Relaxed point defects in CaAl2Ge2O8 (P-3)

Each is one defect in a periodic cell, named by the atoms that it adds and removes. Nearby atoms may have rearranged, and its site needn't be the most stable one. Unless it was free, the lattice is the bulk crystal's, which may come from another functional.

Ge in place of one O atom (Al16Ca8Ge17O63, charge -1, atomic moments summing to 0.7 μB), loosely relaxed in r2SCAN:
104
Lattice="-5.2332 -9.0642 0 -10.4664 0 0 0 0 -14.992" pbc="T T T"
Ca -7.793 -4.508 -14.986
Ca -10.473 -0.121 -14.99
Ca -5.266 -0.127 -14.902
O -4.826 -4.506 -14.264
O -14.752 -7.494 -13.651
O -6.861 -6.291 -13.71
O -9.491 -7.467 -13.568
O -12.131 -6.303 -13.565
O -9.804 -4.629 -13.595
O -12.101 -2.898 -13.601
O -9.473 -1.768 -13.56
O -4.279 -1.836 -13.571
O -1.98 -0.084 -13.638
O -6.918 -2.904 -13.492
O -7.175 -0.044 -13.413
Al -5.164 -5.973 -13.323
Ge -7.813 -7.606 -12.998
Al -10.478 -6.132 -12.956
Al -2.651 -1.591 -12.976
Ge -13.15 -7.587 -12.859
Ge -5.238 -3.229 -12.874
Ge -10.461 -3.106 -12.944
Al -7.846 -1.578 -12.824
Ge -3.895 -5.02 -11.443
O -7.618 -7.428 -11.298
O -10.486 -6.253 -11.256
O -2.565 -1.45 -11.283
O -10.507 -3.239 -11.231
O -5.554 -2.621 -11.182
O -8.183 -1.405 -11.157
O -13.294 -7.47 -11.123
Al -7.782 -7.461 -9.6
Ge -10.491 -6.059 -9.55
Ge -5.126 -5.868 -9.568
Ge -2.61 -1.454 -9.571
Al -10.478 -3.037 -9.542
Al -5.285 -2.923 -9.504
Ge -7.9 -1.496 -9.464
Al -13.135 -7.548 -9.396
O -8.465 -8.967 -8.961
O -11.456 -7.387 -8.865
O -6.165 -7.233 -8.948
O -8.825 -6.189 -8.945
O -11.152 -4.546 -8.894
O -8.859 -2.867 -8.855
O -3.633 -2.726 -8.88
O -11.428 -1.673 -8.936
O -13.777 -9.06 -8.772
O -5.913 -4.416 -8.789
O -6.26 -1.61 -8.805
O -14.077 -6.294 -8.612
Ca -10.428 -9.023 -7.496
Ca -5.275 -8.973 -7.526
Ca -7.854 -4.548 -7.496
Ca -2.634 -4.504 -7.502
O -7.22 -9.037 -6.124
O -9.493 -7.331 -6.076
O -6.858 -6.211 -6.082
O -9.814 -4.521 -6.076
O -4.556 -4.526 -6.087
O -6.903 -2.846 -6.094
O -1.649 -2.808 -6.127
O -4.262 -1.676 -6.133
O -9.502 -1.648 -6.09
O -7.14 -0.001 -6.061
O -14.722 -7.424 -6.044
O -12.121 -6.191 -6.028
Al -5.207 -6.051 -5.481
Ge -10.477 -2.991 -5.461
Ge -5.246 -3.007 -5.48
Al -7.855 -1.499 -5.458
Al -2.631 -1.49 -5.489
Ge -13.072 -7.563 -5.41
Ge -7.851 -7.529 -5.425
Al -10.476 -6.018 -5.409
O -5.098 -6.109 -3.793
O -5.201 -2.915 -3.772
O -7.907 -1.575 -3.757
O -2.587 -1.425 -3.794
O -13.003 -7.641 -3.695
O -7.812 -7.504 -3.711
O -10.423 -6.087 -3.711
O -10.546 -3.055 -3.747
Ge -5.252 -6.101 -2.087
Al -10.497 -3.069 -2.05
Al -5.268 -3.082 -2.078
Ge -2.652 -1.545 -2.084
Al -13.085 -7.588 -1.998
Al -7.856 -7.596 -2.009
Ge -10.456 -6.101 -1.993
Ge -7.87 -1.554 -2.043
O -6.068 -4.591 -1.657
O -3.61 -2.911 -1.488
O -6.193 -7.458 -1.42
O -3.612 -6.254 -1.403
O -11.142 -4.575 -1.396
O -8.871 -2.874 -1.4
O -6.235 -1.768 -1.385
O -1.018 -1.752 -1.409
O -8.51 -0.039 -1.369
O -3.322 -0.042 -1.408
O -11.451 -7.422 -1.34
O -8.817 -6.274 -1.34
Ca -2.625 -4.542 -0.038

Ge in place of one O atom (Al16Ca8Ge17O63, charge -3, atomic moments summing to 0.6 μB), loosely relaxed in r2SCAN:
104
Lattice="-5.2332 -9.0642 0 -10.4664 0 0 0 0 -14.992" pbc="T T T"
Ca -5.247 -9.031 -14.984
O -4.604 -6.747 -14.969
Ca -13.16 -4.739 -14.972
Ca -10.552 -9.019 -14.886
O -7.365 -9.04 -13.654
O -7.1 -6.076 -13.654
O -9.535 -1.787 -13.668
O -12.483 -9.062 -13.597
O -9.95 -4.573 -13.559
O -6.956 -2.858 -13.576
O -1.761 -2.835 -13.571
Al -5.309 -6.141 -13.494
O -4.61 -4.508 -13.54
O -4.385 -1.671 -13.503
O -9.587 -7.396 -13.411
O -12.182 -6.253 -13.444
Al -7.928 -1.492 -12.986
Al -2.72 -1.484 -12.953
Ge -7.873 -7.498 -12.902
Ge -10.573 -3.035 -12.941
Ge -5.331 -3.047 -12.885
Al -10.565 -6.072 -12.773
Ge -13.132 -7.606 -12.625
Ge -4.916 -7.921 -11.831
O -7.832 -1.6 -11.285
O -7.828 -7.442 -11.173
O -5.297 -3.17 -11.169
O -10.604 -2.857 -11.227
O -2.731 -1.408 -11.247
O -12.175 -7.659 -11.111
O -10.233 -5.693 -11.126
Ge -5.148 -6.068 -9.796
Ge -7.796 -1.528 -9.576
Al -12.911 -7.567 -9.542
Al -7.771 -7.475 -9.465
Al -5.18 -3.075 -9.471
Al -10.45 -2.995 -9.533
Ge -2.57 -1.44 -9.54
Ge -10.415 -5.983 -9.436
O -8.466 -9 -8.861
O -13.94 -6.273 -8.946
O -8.788 -2.862 -8.927
O -3.532 -2.78 -8.884
O -6.15 -1.693 -8.917
O -11.39 -1.625 -8.895
O -8.404 -0.002 -8.912
O -6.176 -7.299 -8.778
O -8.766 -6.176 -8.793
O -11.132 -4.464 -8.817
O -11.338 -7.309 -8.7
O -5.698 -4.535 -8.683
Ca -5.178 -8.957 -7.547
Ca -7.68 -4.578 -7.498
Ca -2.739 -4.582 -7.528
Ca -5.179 -0.038 -7.507
O -9.478 -1.683 -6.156
O -7.188 -0.028 -6.218
O -9.51 -7.367 -6.124
O -12.104 -6.184 -6.097
O -9.745 -4.525 -6.103
O -12.114 -2.863 -6.107
O -6.839 -2.855 -6.09
O -14.723 -7.384 -5.953
O -4.255 -1.732 -6.026
O -1.943 -0.039 -6.04
O -6.866 -6.24 -5.937
O -4.537 -4.601 -5.867
Ge -13.023 -7.578 -5.495
Al -10.455 -6.019 -5.478
Ge -10.453 -3.016 -5.493
Al -7.838 -1.517 -5.518
Ge -7.886 -7.589 -5.419
Al -2.607 -1.554 -5.401
Ge -5.234 -3.058 -5.344
Al -5.243 -6.095 -5.205
O -12.743 -7.787 -3.82
O -10.471 -5.885 -3.78
O -10.488 -2.916 -3.775
O -7.854 -1.562 -3.822
O -8.179 -7.744 -3.74
O -2.679 -1.666 -3.705
O -5.343 -3.041 -3.635
O -5.416 -6.206 -3.53
Al -13.009 -7.501 -2.158
Al -7.936 -7.624 -2.057
Ge -10.461 -6 -2.063
Al -10.525 -2.967 -2.072
Ge -7.857 -1.465 -2.105
Ge -2.721 -1.554 -1.982
O -13.811 -5.977 -1.929
Al -5.301 -3.126 -1.93
Ge -5.161 -6.212 -1.738
O -13.748 -8.987 -1.514
O -6.307 -7.618 -1.521
O -8.885 -2.764 -1.457
O -11.41 -7.348 -1.408
O -8.821 -6.223 -1.426
O -11.106 -4.488 -1.393
O -6.261 -1.728 -1.37
O -1.051 -1.685 -1.383
O -3.443 -0.044 -1.401
O -5.945 -4.627 -1.284
O -3.663 -2.895 -1.306
Ca -8.014 -4.454 -0.01

Ge in place of one Ca atom (Al16Ca7Ge17O64, charge +2), loosely relaxed in r2SCAN:
104
Lattice="-5.2332 -9.0642 0 -10.4664 0 0 0 0 -14.992" pbc="T T T"
O -4.392 -7.59 -13.777
O -9.617 -1.464 -13.775
O -1.702 -0.003 -13.776
O -6.861 -6.211 -13.694
O -1.658 -2.829 -13.694
O -7.192 -0.017 -13.699
O -9.449 -7.378 -13.648
O -12.139 -6.256 -13.642
O -4.577 -4.561 -13.645
O -9.823 -4.49 -13.647
O -6.9 -2.82 -13.64
O -4.232 -1.676 -13.635
Ge -13.118 -7.606 -13.036
Ge -7.791 -7.551 -13.037
Al -5.243 -6.079 -13.032
Al -10.469 -6.042 -13.012
Ge -10.499 -2.967 -13.036
Ge -5.235 -3.021 -12.997
Al -7.882 -1.483 -13.03
Al -2.582 -1.495 -13.03
O -7.775 -7.654 -11.337
O -13.219 -7.579 -11.336
O -5.224 -6.105 -11.344
O -10.469 -6.042 -11.326
O -5.236 -3.03 -11.293
O -10.406 -2.901 -11.337
O -7.894 -1.479 -11.342
O -2.555 -1.475 -11.342
Al -13.098 -7.558 -9.612
Al -7.837 -7.569 -9.612
Ge -5.227 -6.053 -9.611
Ge -10.463 -6.045 -9.601
Al -10.455 -3.007 -9.612
Al -5.23 -3.025 -9.585
Ge -7.852 -1.51 -9.609
Ge -2.606 -1.506 -9.609
O -13.748 -9.063 -8.954
O -8.525 -9.063 -8.971
O -11.451 -7.387 -8.99
O -6.206 -7.384 -8.961
O -14.046 -6.215 -8.971
O -8.808 -6.23 -8.987
O -11.13 -4.518 -8.987
O -5.893 -4.539 -8.962
O -8.816 -2.857 -8.974
O -3.584 -2.844 -8.968
O -11.432 -1.69 -8.956
O -6.207 -1.691 -8.962
Ca -13.08 -4.536 -7.499
Ca -7.846 -4.535 -7.499
Ca -10.463 -0.002 -7.498
Ca -5.23 -0.002 -7.498
O -9.485 -7.379 -6.03
O -4.26 -7.379 -6.038
O -12.109 -6.227 -6.03
O -6.874 -6.213 -6.026
O -4.562 -4.551 -6.01
O -9.798 -4.531 -6.03
O -1.648 -2.855 -6.026
O -6.886 -2.841 -6.011
O -9.486 -1.688 -6.042
O -4.243 -1.684 -6.011
O -7.168 -0.007 -6.025
O -1.945 -0.007 -6.039
Ge -13.086 -7.564 -5.385
Ge -7.839 -7.558 -5.386
Al -5.237 -6.061 -5.385
Al -10.465 -6.045 -5.41
Ge -10.467 -3.016 -5.387
Ge -5.231 -3.025 -5.397
Al -7.857 -1.501 -5.386
Al -2.598 -1.512 -5.385
O -13.137 -7.597 -3.652
O -7.787 -7.582 -3.653
O -5.279 -6.16 -3.66
O -10.466 -6.043 -3.703
O -10.475 -2.951 -3.654
O -5.234 -3.024 -3.672
O -2.494 -1.495 -3.659
O -7.926 -1.414 -3.661
Al -13.122 -7.565 -1.964
Al -7.823 -7.577 -1.966
Ge -5.204 -6.094 -1.96
Ge -10.468 -6.041 -1.998
Al -10.462 -2.981 -1.967
Al -5.235 -3.02 -1.985
Ge -7.913 -1.51 -1.962
Ge -2.588 -1.454 -1.96
O -11.474 -7.381 -1.353
O -8.803 -6.238 -1.356
O -5.886 -4.572 -1.352
O -11.129 -4.5 -1.356
O -6.256 -1.683 -1.35
O -8.517 -9.044 -1.301
O -14.046 -6.231 -1.301
O -8.846 -2.846 -1.301
O -3.568 -2.803 -1.349
O -14.008 -9.059 -1.222
O -6.088 -7.595 -1.221
O -11.312 -1.469 -1.221
Ge -5.236 -9.06 -0.004
Ca -7.853 -4.529 -0.002
Ca -2.619 -4.531 -0.002
Ca -5.236 0.001 -0.002

Ge in place of one Al atom (Al15Ca8Ge17O64, charge -1), loosely relaxed in r2SCAN:
104
Lattice="-5.2332 -9.0642 0 -10.4664 0 0 0 0 -14.992" pbc="T T T"
Ca -12.959 -4.482 -14.944
Ca -7.95 -4.453 -14.943
Ca -10.49 -0.124 -14.942
O -10.039 -4.576 -13.694
O -1.57 -2.608 -13.69
O -9.331 -1.859 -13.69
O -7.203 -8.912 -13.563
O -12.224 -6.297 -13.572
O -6.736 -2.898 -13.581
O -9.681 -7.457 -13.526
O -4.23 -1.508 -13.535
O -7.038 -0.112 -13.545
O -14.725 -7.862 -13.381
Ge -5.25 -6.042 -13.358
O -4.115 -4.295 -13.357
O -7.359 -5.942 -13.334
Ge -10.468 -3.015 -12.976
Ge -13.063 -7.718 -12.889
Ge -8.021 -7.479 -12.869
Al -10.593 -6.076 -12.942
Ge -5.089 -2.93 -12.884
Al -7.748 -1.6 -12.948
Al -2.587 -1.375 -12.936
O -5.237 -6.071 -11.45
O -10.377 -5.928 -11.252
O -10.472 -3.01 -11.262
O -7.973 -1.492 -11.257
O -8.021 -7.784 -11.171
O -12.815 -7.59 -11.188
O -5.345 -2.803 -11.184
O -2.583 -1.642 -11.247
Ge -5.236 -6.049 -9.725
Al -10.466 -3.022 -9.563
Al -13.058 -7.571 -9.52
Al -7.877 -7.572 -9.506
Ge -10.47 -6.028 -9.544
Al -5.231 -2.999 -9.515
Ge -7.857 -1.526 -9.549
Ge -2.602 -1.516 -9.539
O -6.211 -7.351 -8.971
O -3.616 -6.24 -8.98
O -5.874 -4.551 -8.975
O -8.829 -6.226 -8.872
O -11.159 -4.513 -8.907
O -8.826 -2.878 -8.912
O -3.593 -2.842 -8.873
O -11.412 -1.677 -8.906
O -8.509 -0.005 -8.881
O -11.436 -7.346 -8.837
O -6.235 -1.702 -8.837
O -3.259 -0.024 -8.821
Ca -5.24 -9.007 -7.531
Ca -7.792 -4.556 -7.531
Ca -2.664 -4.575 -7.531
Ca -5.236 -0.002 -7.489
O -9.783 -4.546 -6.176
O -1.66 -2.855 -6.175
O -9.49 -1.673 -6.178
O -12.413 -9.043 -6.094
O -9.473 -7.395 -6.093
O -12.092 -6.206 -6.09
O -6.898 -2.842 -6.091
O -4.28 -1.697 -6.093
O -1.937 -0.025 -6.088
O -4.256 -7.359 -6.04
O -6.86 -6.233 -6.039
O -4.583 -4.542 -6.042
Ge -10.467 -3.024 -5.565
Al -10.439 -6.04 -5.492
Al -7.869 -1.493 -5.493
Al -2.624 -1.539 -5.492
Ge -7.839 -7.582 -5.417
Ge -13.067 -7.535 -5.416
Al -5.233 -6.044 -5.362
Ge -5.259 -3.019 -5.42
O -10.466 -3.022 -3.853
O -10.328 -6.056 -3.798
O -2.696 -1.624 -3.798
O -7.909 -1.385 -3.799
O -7.787 -7.657 -3.706
O -13.026 -7.447 -3.705
O -5.23 -6.044 -3.661
O -5.353 -3.028 -3.709
Al -10.466 -3.021 -2.156
Ge -10.432 -6.053 -2.082
Ge -7.861 -1.473 -2.082
Ge -2.643 -1.536 -2.081
Al -7.825 -7.572 -2.002
Al -13.081 -7.522 -2.001
Al -5.263 -3.033 -2.005
Ge -5.233 -6.042 -1.929
O -11.121 -4.523 -1.51
O -8.839 -2.836 -1.508
O -11.44 -1.704 -1.508
O -13.757 -9.037 -1.401
O -11.422 -7.366 -1.42
O -8.801 -6.231 -1.399
O -3.615 -2.859 -1.4
O -6.227 -1.674 -1.424
O -3.284 -0.022 -1.419
O -6.201 -7.409 -1.337
O -14.033 -6.194 -1.335
O -5.936 -4.521 -1.339
Ca -5.233 -0.004 0

Ge in place of one Al atom (Al35Ca18Ge37O144, charge +1), relaxed in r2SCAN:
234
Lattice="-15.6996 0 0 -7.8498 -13.5963 0 -7.8498 4.5321 14.992" pbc="T T T"
O -22.576 -11.907 1.424
O -17.347 -11.903 1.404
O -12.099 -11.899 1.413
O -14.717 -10.75 1.404
O -19.959 -10.735 1.416
O -9.491 -10.747 1.43
O -17.651 -9.062 1.395
O -12.408 -9.068 1.405
O -7.184 -9.063 1.42
O -19.967 -7.38 1.404
O -14.733 -7.378 1.403
O -9.507 -7.382 1.41
O -17.34 -6.213 1.404
O -12.111 -6.222 1.395
O -6.872 -6.23 1.41
O -15.028 -4.537 1.404
O -9.799 -4.54 1.403
O -4.569 -4.538 1.403
O -17.339 -2.843 1.394
O -12.112 -2.838 1.402
O -6.878 -2.842 1.401
O -14.725 -1.679 1.404
O -9.488 -1.685 1.402
O -4.252 -1.684 1.404
O -12.429 0.002 1.407
O -7.182 -0.004 1.402
O -1.935 -0.006 1.414
Ge -15.699 -12.086 2.049
Al -18.303 -10.564 2.042
Al -13.086 -10.566 2.049
Ge -13.089 -7.554 2.049
Ge -18.315 -7.549 2.05
Al -15.7 -6.043 2.042
Al -10.484 -6.036 2.04
Al -5.225 -6.043 2.047
Ge -15.696 -3.025 2.05
Ge -10.465 -3.02 2.048
Ge -5.234 -3.02 2.049
Al -13.087 -1.518 2.047
Al -7.849 -1.51 2.044
Al -2.614 -1.527 2.04
Ge -20.884 -12.084 2.08
Ge -10.488 -12.127 2.081
Ge -7.848 -10.572 2.086
Ge -7.878 -7.51 2.076
O -18.335 -10.585 3.738
O -13.051 -10.589 3.744
O -20.959 -6.061 3.743
O -10.447 -6.057 3.736
O -15.699 -6.043 3.739
O -18.316 -1.482 3.735
O -13.085 -1.485 3.742
O -7.848 -1.51 3.74
O -20.997 -12.052 3.781
O -15.696 -12.077 3.762
O -10.367 -12.03 3.78
O -23.503 -10.58 3.799
O -7.861 -7.65 3.776
O -18.325 -7.556 3.762
O -13.078 -7.56 3.762
O -15.701 -3.014 3.762
O -10.472 -3.026 3.761
O -5.225 -3.025 3.762
Ge -23.544 -10.576 5.55
Ge -18.311 -10.575 5.455
Ge -13.08 -10.572 5.461
Al -18.315 -7.555 5.461
Al -13.083 -7.553 5.461
Al -23.548 -7.549 5.479
Ge -20.931 -6.045 5.459
Ge -15.7 -6.043 5.455
Ge -10.468 -6.041 5.453
Al -20.933 -3.022 5.461
Al -15.7 -3.022 5.461
Al -10.466 -3.021 5.46
Ge -18.317 -1.513 5.452
Ge -13.084 -1.512 5.459
Ge -7.849 -1.51 5.455
Al -18.318 1.511 5.483
Al -13.076 1.504 5.484
Al -7.846 1.51 5.461
O -21.891 -10.751 6.122
O -16.665 -10.751 6.096
O -11.431 -10.749 6.103
O -24.227 -9.057 6.113
O -18.983 -9.062 6.098
O -13.748 -9.059 6.102
O -21.909 -7.386 6.099
O -16.678 -7.38 6.099
O -11.442 -7.379 6.096
O -19.287 -6.225 6.102
O -14.053 -6.223 6.1
O -8.818 -6.217 6.09
O -21.601 -4.53 6.097
O -16.367 -4.528 6.099
O -11.137 -4.528 6.095
O -19.292 -2.849 6.095
O -14.063 -2.847 6.101
O -8.828 -2.847 6.098
O -16.671 -1.688 6.096
O -11.437 -1.689 6.097
O -6.202 -1.691 6.099
O -18.989 0.005 6.089
O -13.756 0.004 6.104
O -8.515 0.006 6.099
O -16.673 1.675 6.116
O -11.437 1.68 6.094
O -6.206 1.685 6.097
Ca -15.699 -9.06 7.504
Ca -10.489 -9.055 7.518
Ca -20.912 -9.049 7.518
Ca -23.548 -4.528 7.499
Ca -18.312 -4.534 7.503
Ca -13.086 -4.535 7.503
Ca -15.694 -0.026 7.519
Ca -10.462 -0.004 7.501
Ca -5.236 -0.001 7.5
O -19.956 -10.753 8.896
O -25.186 -10.748 8.892
O -14.722 -10.75 8.896
O -22.881 -9.07 8.891
O -17.652 -9.068 8.902
O -12.42 -9.065 8.909
O -25.191 -7.374 8.894
O -19.956 -7.372 8.909
O -14.732 -7.374 8.912
O -22.565 -6.22 8.897
O -17.336 -6.215 8.912
O -12.103 -6.222 8.9
O -20.263 -4.535 8.896
O -15.03 -4.541 8.912
O -9.797 -4.539 8.893
O -22.577 -2.841 8.894
O -17.342 -2.839 8.899
O -12.112 -2.844 8.895
O -19.952 -1.683 8.893
O -14.722 -1.692 8.909
O -9.487 -1.687 8.895
O -17.65 -0.001 8.894
O -12.42 -0.008 8.897
O -7.182 -0.005 8.894
O -19.962 1.696 8.896
O -14.731 1.689 8.892
O -9.497 1.69 8.894
Al -23.549 -10.575 9.535
Al -18.317 -10.578 9.535
Al -13.087 -10.575 9.54
Ge -23.545 -7.554 9.541
Al -20.928 -6.038 9.54
Al -10.463 -6.044 9.533
Ge -20.931 -3.019 9.538
Ge -10.466 -3.024 9.537
Al -18.316 -1.508 9.533
Al -13.081 -1.516 9.54
Al -7.849 -1.511 9.535
Ge -18.317 1.514 9.541
Ge -13.085 1.508 9.542
Ge -7.851 1.51 9.538
Ge -18.31 -7.553 9.556
Ge -13.086 -7.55 9.555
Al -15.699 -6.044 9.553
Ge -15.701 -3.027 9.555
O -26.163 -6.051 11.232
O -20.924 -6.041 11.239
O -23.549 -1.511 11.233
O -18.31 -1.503 11.232
O -13.086 -1.518 11.238
O -20.936 3.028 11.238
O -15.699 3.021 11.231
O -10.474 3.021 11.233
O -23.544 -7.555 11.255
O -18.304 -7.555 11.271
O -13.088 -7.542 11.27
O -15.699 -6.043 11.255
O -20.932 -3.019 11.252
O -15.708 -3.032 11.27
O -10.467 -3.023 11.252
O -18.319 1.516 11.256
O -13.087 1.505 11.256
O -7.851 1.51 11.253
Ge -26.156 -6.05 12.943
Al -26.159 -3.019 12.947
Al -20.939 -3.015 12.947
Ge -23.55 -1.51 12.946
Ge -18.315 -1.498 12.943
Al -23.551 1.503 12.947
Ge -15.7 3.021 12.944
Ge -10.477 3.016 12.944
Al -28.781 -7.55 12.965
Al -23.542 -7.556 12.953
Al -18.316 -7.557 12.966
Ge -20.931 -6.041 12.951
Ge -15.701 -6.042 12.967
Al -15.704 -3.02 12.965
Ge -13.084 -1.513 12.95
Al -18.319 1.518 12.953
Al -13.089 1.505 12.954
Ge -20.934 3.023 12.951
O -29.451 -9.056 13.605
O -24.212 -9.06 13.595
O -18.975 -9.064 13.61
O -27.146 -7.369 13.609
O -21.905 -7.379 13.597
O -16.682 -7.371 13.628
O -24.514 -6.227 13.595
O -19.284 -6.223 13.607
O -14.058 -6.227 13.627
O -26.822 -4.53 13.585
O -21.588 -4.524 13.601
O -16.362 -4.527 13.626
O -24.526 -2.847 13.593
O -19.299 -2.835 13.585
O -14.064 -2.848 13.605
O -21.905 -1.687 13.594
O -16.678 -1.694 13.609
O -11.441 -1.702 13.601
O -24.219 0.003 13.594
O -18.983 0.012 13.595
O -13.755 0 13.598
O -21.919 1.695 13.601
O -16.681 1.689 13.595
O -11.451 1.682 13.595
O -19.289 2.848 13.598
O -14.056 2.837 13.596
O -8.828 2.833 13.587
Ca -28.729 -4.516 14.95
Ca -23.548 -4.53 14.99
Ca -18.357 -4.493 14.95
Ca -20.936 0.002 14.99
Ca -15.704 0.012 14.989
Ca -10.467 -0.004 14.991
Ca -18.304 4.531 14.989
Ca -13.091 4.523 14.99
Ca -7.862 4.478 14.95

Al in place of one Ge atom (Al37Ca18Ge35O144, charge -1), relaxed in r2SCAN:
234
Lattice="-15.6996 0 0 -7.8498 -13.5963 0 -7.8498 4.5321 14.992" pbc="T T T"
Ca -18.326 -13.592 0.007
Ca -13.075 -13.59 0.008
Ca -7.848 -13.577 0.014
Ca -15.701 -9.064 0.002
Ca -10.451 -9.077 0.015
Ca -5.252 -9.073 0.014
Ca -18.316 -4.532 0.003
Ca -13.083 -4.533 0.002
Ca -7.848 -4.543 0.008
O -22.575 -11.896 1.405
O -17.344 -11.904 1.398
O -12.107 -11.9 1.39
O -19.954 -10.752 1.402
O -14.721 -10.75 1.397
O -9.482 -10.758 1.41
O -17.648 -9.069 1.4
O -12.418 -9.067 1.396
O -7.194 -9.071 1.406
O -19.96 -7.373 1.396
O -14.729 -7.373 1.397
O -9.496 -7.372 1.4
O -17.338 -6.22 1.397
O -12.106 -6.217 1.401
O -6.869 -6.226 1.389
O -15.034 -4.537 1.397
O -9.801 -4.538 1.399
O -4.567 -4.536 1.396
O -17.346 -2.844 1.401
O -12.111 -2.843 1.395
O -6.88 -2.844 1.403
O -14.722 -1.689 1.396
O -9.488 -1.684 1.403
O -4.254 -1.688 1.4
O -12.424 -0.005 1.387
O -7.181 -0.005 1.403
O -1.951 -0.006 1.401
Ge -15.7 -12.084 2.047
Al -18.319 -10.576 2.043
Al -13.08 -10.577 2.037
Ge -18.317 -7.555 2.047
Ge -13.084 -7.554 2.047
Al -15.7 -6.043 2.038
Al -10.466 -6.045 2.043
Al -5.236 -6.045 2.037
Ge -15.7 -3.022 2.047
Ge -10.467 -3.023 2.046
Ge -5.233 -3.022 2.047
Al -13.082 -1.509 2.036
Al -7.85 -1.511 2.041
Al -2.616 -1.51 2.044
Ge -20.937 -12.086 2.062
Ge -10.463 -12.085 2.065
Al -7.849 -10.576 2.112
Ge -7.851 -7.558 2.062
O -18.295 -10.561 3.739
O -13.105 -10.566 3.733
O -20.912 -6.027 3.733
O -15.7 -6.044 3.735
O -10.488 -6.034 3.739
O -18.315 -1.536 3.739
O -13.079 -1.539 3.731
O -7.849 -1.51 3.738
O -20.853 -12.139 3.769
O -15.703 -12.091 3.76
O -10.541 -12.133 3.772
O -23.542 -10.582 3.782
O -13.092 -7.552 3.76
O -18.312 -7.549 3.76
O -7.849 -7.466 3.769
O -15.699 -3.03 3.76
O -10.46 -3.022 3.76
O -5.238 -3.017 3.76
Ge -13.079 -10.584 5.449
Ge -20.942 -6.042 5.449
Ge -13.078 -1.504 5.447
Al -23.549 -10.577 5.485
Ge -18.325 -10.579 5.455
Al -23.566 -7.595 5.473
Al -18.323 -7.554 5.46
Al -13.081 -7.561 5.461
Ge -10.459 -6.05 5.455
Ge -15.7 -6.044 5.451
Al -20.929 -3.019 5.459
Al -15.696 -3.017 5.46
Al -10.467 -3.027 5.459
Ge -18.315 -1.503 5.455
Ge -7.85 -1.511 5.454
Al -18.273 1.516 5.476
Al -13.111 1.544 5.473
Al -7.855 1.513 5.46
O -21.908 -10.76 6.122
O -16.674 -10.755 6.099
O -11.448 -10.768 6.102
O -24.211 -9.063 6.118
O -18.981 -9.059 6.1
O -13.76 -9.066 6.086
O -21.916 -7.364 6.1
O -16.681 -7.378 6.095
O -11.448 -7.378 6.099
O -19.287 -6.213 6.087
O -14.055 -6.227 6.096
O -8.815 -6.214 6.094
O -21.6 -4.521 6.097
O -16.363 -4.528 6.095
O -11.132 -4.532 6.098
O -14.053 -2.852 6.086
O -19.294 -2.845 6.099
O -8.827 -2.849 6.095
O -16.671 -1.695 6.1
O -11.432 -1.695 6.097
O -6.204 -1.688 6.096
O -18.995 0.003 6.095
O -13.736 0 6.1
O -8.521 0.003 6.096
O -16.68 1.692 6.122
O -11.44 1.676 6.094
O -6.219 1.682 6.097
Ca -26.094 -9.09 7.445
Ca -20.99 -9.114 7.446
Ca -15.714 0.073 7.446
Ca -15.698 -9.068 7.49
Ca -23.551 -4.545 7.49
Ca -18.319 -4.532 7.49
Ca -13.082 -4.53 7.489
Ca -20.922 0.004 7.491
Ca -10.477 0.007 7.491
O -25.193 -10.744 8.935
O -19.951 -10.75 8.905
O -14.716 -10.749 8.899
O -22.875 -9.069 8.934
O -17.635 -9.073 8.902
O -12.408 -9.068 8.886
O -25.197 -7.372 8.904
O -19.965 -7.382 8.886
O -14.726 -7.374 8.889
O -22.579 -6.211 8.909
O -17.339 -6.221 8.89
O -12.109 -6.205 8.901
O -20.266 -4.543 8.898
O -15.034 -4.535 8.889
O -9.802 -4.532 8.898
O -17.355 -2.852 8.901
O -22.582 -2.847 8.897
O -12.118 -2.839 8.898
O -19.959 -1.691 8.899
O -14.727 -1.68 8.886
O -9.491 -1.681 8.897
O -17.651 -0.009 8.904
O -12.406 -0.001 8.909
O -7.178 -0.006 8.897
O -19.965 1.678 8.909
O -14.733 1.683 8.934
O -9.49 1.689 8.899
Al -18.314 -10.576 9.534
Al -13.072 -10.571 9.53
Ge -23.554 -7.553 9.55
Ge -18.323 -7.559 9.53
Ge -13.077 -7.557 9.529
Al -20.934 -6.055 9.529
Al -15.7 -6.044 9.527
Al -10.467 -6.041 9.533
Ge -20.936 -3.028 9.541
Ge -15.7 -3.014 9.529
Ge -10.471 -3.017 9.54
Al -18.318 -1.513 9.533
Al -13.093 -1.504 9.529
Al -7.85 -1.512 9.53
Ge -18.315 1.505 9.55
Ge -13.081 1.515 9.55
Ge -7.844 1.51 9.541
Al -23.55 -10.575 9.554
O -18.319 -7.555 11.247
O -13.082 -7.555 11.246
O -26.171 -6.031 11.234
O -20.931 -6.046 11.23
O -15.699 -6.043 11.225
O -15.7 -3.02 11.247
O -23.55 -1.511 11.23
O -18.324 -1.522 11.234
O -13.087 -1.51 11.23
O -20.93 3.024 11.231
O -10.454 3.019 11.235
O -23.56 -7.542 11.267
O -20.938 -3.025 11.257
O -10.469 -3.016 11.256
O -18.323 1.494 11.267
O -13.068 1.513 11.267
O -7.845 1.508 11.257
O -15.7 3.021 11.256
Al -28.784 -7.554 12.944
Al -18.317 -7.553 12.945
Ge -26.171 -6.038 12.947
Ge -20.934 -6.044 12.943
Ge -15.7 -6.043 12.939
Al -15.699 -3.023 12.945
Ge -23.55 -1.511 12.944
Ge -18.318 -1.518 12.948
Ge -13.085 -1.509 12.943
Ge -20.931 3.022 12.945
Ge -10.462 3.022 12.948
Al -23.554 -7.552 12.962
Al -26.171 -3.02 12.954
Al -20.933 -3.026 12.955
Al -23.547 1.514 12.955
Al -18.316 1.505 12.962
Al -13.081 1.513 12.962
Ge -15.7 3.021 12.967
O -29.452 -9.059 13.585
O -24.217 -9.057 13.609
O -18.985 -9.058 13.587
O -27.146 -7.38 13.587
O -21.913 -7.377 13.596
O -16.678 -7.38 13.583
O -24.526 -6.219 13.599
O -19.286 -6.221 13.586
O -14.053 -6.221 13.582
O -26.839 -4.524 13.596
O -21.606 -4.53 13.59
O -16.369 -4.528 13.582
O -19.295 -2.853 13.596
O -24.53 -2.845 13.591
O -14.061 -2.848 13.585
O -21.904 -1.693 13.591
O -16.668 -1.691 13.587
O -11.438 -1.684 13.59
O -24.215 0.005 13.592
O -18.984 -0.003 13.599
O -13.75 0.005 13.597
O -21.907 1.682 13.59
O -16.68 1.683 13.609
O -11.44 1.688 13.599
O -19.287 2.839 13.597
O -14.052 2.841 13.61
O -8.816 2.844 13.597
